Relaxed surfaces of WO3 (P6)

Miller indices refer to the conventional cell with roughly a = 10.1 Å, c = 7.6 Å. A slab's termination, or an adsorbate's site, needn't be the most stable one. Unless it was free, the lattice is the bulk crystal's, which may come from another functional.

A (10-10) slab (72 O and 24 W atoms), relaxed in r2SCAN+U:
96
Lattice="7.5228 0 0 0 10.2104 0 0 0 32.5441" pbc="T T F"
O 5.56 2.872 7.298
O 2.012 7.337 7.295
O 1.92 5.047 8.812
O 5.649 5.162 8.817
W 5.636 3.328 8.92
W 1.94 6.882 8.917
O 0.084 3.222 9.036
O 7.486 6.991 9.03
O 3.713 3.237 9.243
O 3.857 6.971 9.246
W 1.859 3.197 9.606
W 5.718 7.013 9.608
O 5.7 1.503 9.796
O 1.884 8.709 9.79
O 1.873 1.394 9.852
O 5.701 8.815 9.857
O 3.803 10.203 11.017
O 0.041 0.011 11.124
W 5.739 0.25 11.101
O 1.754 6.376 11.149
W 1.983 9.962 11.091
O 1.74 3.731 11.249
O 5.808 3.837 11.155
O 5.849 6.481 11.25
O 3.801 5.129 12.384
O 1.967 1.313 12.524
O 5.64 1.297 12.535
O 1.962 8.916 12.529
O 5.63 8.904 12.529
W 5.752 4.826 12.606
W 1.993 5.387 12.582
O 0.04 5.083 12.825
O 2.078 3.741 13.829
O 5.507 6.47 13.83
O 5.503 3.612 13.894
O 2.07 6.602 13.89
W 2.022 1.982 14.174
W 5.757 8.216 14.169
O 0.041 2.016 14.316
O 0.052 8.188 14.285
O 3.809 1.719 14.475
O 3.807 8.508 14.498
W 5.785 1.743 14.622
W 1.991 8.483 14.628
O 1.734 0.026 14.821
O 5.85 10.187 14.828
O 1.86 2.258 16.214
O 5.737 7.95 16.209
O 5.737 2.261 16.335
O 1.86 7.953 16.33
O 5.85 0.024 17.716
O 1.734 10.185 17.723
W 1.991 1.727 17.916
W 5.785 8.467 17.922
O 3.807 1.703 18.046
O 3.809 8.491 18.069
O 0.041 8.194 18.228
O 0.052 2.023 18.26
W 5.757 1.995 18.375
W 2.022 8.229 18.37
O 2.07 3.608 18.654
O 5.507 3.741 18.714
O 2.078 6.47 18.715
O 5.503 6.599 18.65
O 0.04 5.127 19.72
W 5.752 5.384 19.939
O 1.962 1.295 20.015
O 5.63 1.306 20.015
W 1.993 4.824 19.962
O 1.967 8.897 20.02
O 5.64 8.913 20.009
O 3.801 5.082 20.16
O 5.849 3.73 21.294
O 1.74 6.48 21.295
O 1.754 3.835 21.395
O 5.808 6.373 21.389
W 5.739 9.96 21.443
O 0.041 10.199 21.42
O 3.803 0.007 21.527
W 1.983 0.248 21.453
O 5.701 1.396 22.687
O 5.7 8.708 22.749
O 1.873 8.816 22.692
O 1.884 1.501 22.754
W 5.718 3.197 22.936
W 1.859 7.013 22.938
O 3.857 3.24 23.299
O 3.713 6.973 23.301
O 7.486 3.22 23.514
O 0.084 6.988 23.508
W 1.94 3.329 23.627
W 5.636 6.883 23.624
O 5.649 5.048 23.727
O 1.92 5.163 23.732
O 2.012 2.874 25.249
O 5.56 7.338 25.246

A (11-20) slab (108 O and 36 W atoms), relaxed in r2SCAN+U with the first 84 atoms held:
144
Lattice="7.5228 0 0 0 17.6849 0 0 0 32.4322" pbc="T T F"
O 1.748 5.143 12.431
O 5.807 5.13 12.421
O 5.807 12.542 12.428
O 1.748 12.558 12.422
O 5.516 2.482 12.475
O 2.032 15.206 12.476
O 2.032 2.422 12.575
O 5.516 15.262 12.578
O 3.787 6.892 12.808
O 3.787 10.819 12.823
W 1.99 7.184 12.855
W 5.755 10.492 12.873
W 5.755 6.772 13.116
W 1.99 10.924 13.099
O 0.027 7.071 13.179
O 0.027 10.587 13.163
O 5.516 8.783 13.384
O 2.032 8.9 13.387
O 5.516 0.06 13.943
O 2.032 17.627 13.94
O 0.027 1.771 14.148
W 5.755 2.071 14.211
W 1.99 15.603 14.228
O 0.027 15.94 14.164
W 1.99 1.658 14.472
O 3.787 1.95 14.519
O 3.787 15.709 14.504
W 5.755 16.035 14.454
O 5.516 11.265 14.749
O 2.032 6.421 14.752
O 1.748 3.699 14.896
O 5.807 3.712 14.906
O 5.516 6.36 14.852
O 2.032 11.322 14.851
O 1.748 13.97 14.905
O 5.807 13.985 14.899
W 1.99 5.102 15.972
W 5.755 12.563 15.973
O 1.748 1.428 16.225
O 5.807 1.43 16.209
O 3.787 4.916 16.201
O 0.027 5.326 16.232
O 0.027 12.358 16.201
O 3.787 12.769 16.231
O 1.748 16.257 16.207
O 5.807 16.255 16.223
W 5.755 5.122 16.459
W 1.99 12.583 16.461
O 1.748 3.715 17.528
O 5.807 3.7 17.534
O 1.748 13.986 17.537
O 5.807 13.973 17.526
O 2.032 6.363 17.581
O 5.516 11.325 17.58
O 5.516 6.42 17.684
O 2.032 11.264 17.681
O 3.787 1.976 17.928
O 3.787 15.735 17.913
W 5.755 1.65 17.978
W 1.99 16.026 17.96
W 1.99 2.082 18.204
W 5.755 15.614 18.221
O 0.027 1.745 18.269
O 0.027 15.914 18.284
O 2.032 0.057 18.492
O 5.516 17.625 18.49
O 2.032 8.785 19.046
O 5.516 8.902 19.048
W 1.99 6.76 19.333
O 0.027 7.098 19.269
O 0.027 10.614 19.253
W 5.755 10.913 19.317
O 3.787 6.866 19.609
W 5.755 7.193 19.56
W 1.99 10.501 19.578
O 3.787 10.793 19.624
O 5.516 2.423 19.854
O 2.032 15.263 19.857
O 2.032 2.479 19.956
O 1.748 5.127 20.01
O 5.807 5.143 20.004
O 1.748 12.542 20.001
O 5.807 12.555 20.011
O 5.516 15.203 19.957
O 1.973 6.349 7.315
O 5.549 11.337 7.316
O 1.913 8.773 8.846
O 5.611 8.914 8.847
O 7.438 6.93 8.946
O 0.087 10.757 8.945
W 1.886 6.718 8.959
W 5.642 10.967 8.96
O 3.849 6.897 9.17
O 3.676 10.79 9.172
W 5.671 7.195 9.459
W 1.856 10.49 9.458
O 5.596 2.409 9.584
O 1.943 15.279 9.585
O 1.825 5.064 9.74
O 5.703 12.622 9.741
O 5.71 5.158 9.763
O 1.819 12.53 9.761
W 5.624 3.623 10.758
W 1.907 14.063 10.757
O 3.687 3.707 10.933
O 3.847 13.978 10.939
O 0.091 3.466 10.96
O 7.444 14.223 10.956
O 1.748 7.362 11.11
O 5.788 10.325 11.112
O 5.809 7.519 11.156
O 1.723 10.168 11.157
W 1.864 3.787 11.372
W 5.672 13.897 11.37
W 5.672 3.788 21.062
W 1.864 13.898 21.06
O 5.788 7.36 21.321
O 1.723 7.517 21.275
O 5.809 10.166 21.276
O 1.748 10.323 21.322
O 7.444 3.462 21.477
O 3.847 3.707 21.493
O 3.687 13.978 21.5
O 0.091 14.219 21.472
W 1.907 3.622 21.675
W 5.624 14.062 21.674
O 5.703 5.063 22.691
O 1.819 5.155 22.671
O 5.71 12.527 22.669
O 1.825 12.621 22.692
O 1.943 2.406 22.847
O 5.596 15.276 22.848
W 1.856 7.195 22.974
W 5.671 10.49 22.974
O 3.676 6.895 23.26
O 3.849 10.788 23.262
W 5.642 6.718 23.472
O 0.087 6.928 23.487
O 7.438 10.755 23.486
W 1.886 10.967 23.473
O 5.611 8.771 23.585
O 1.913 8.912 23.586
O 5.549 6.348 25.116
O 1.973 11.336 25.117
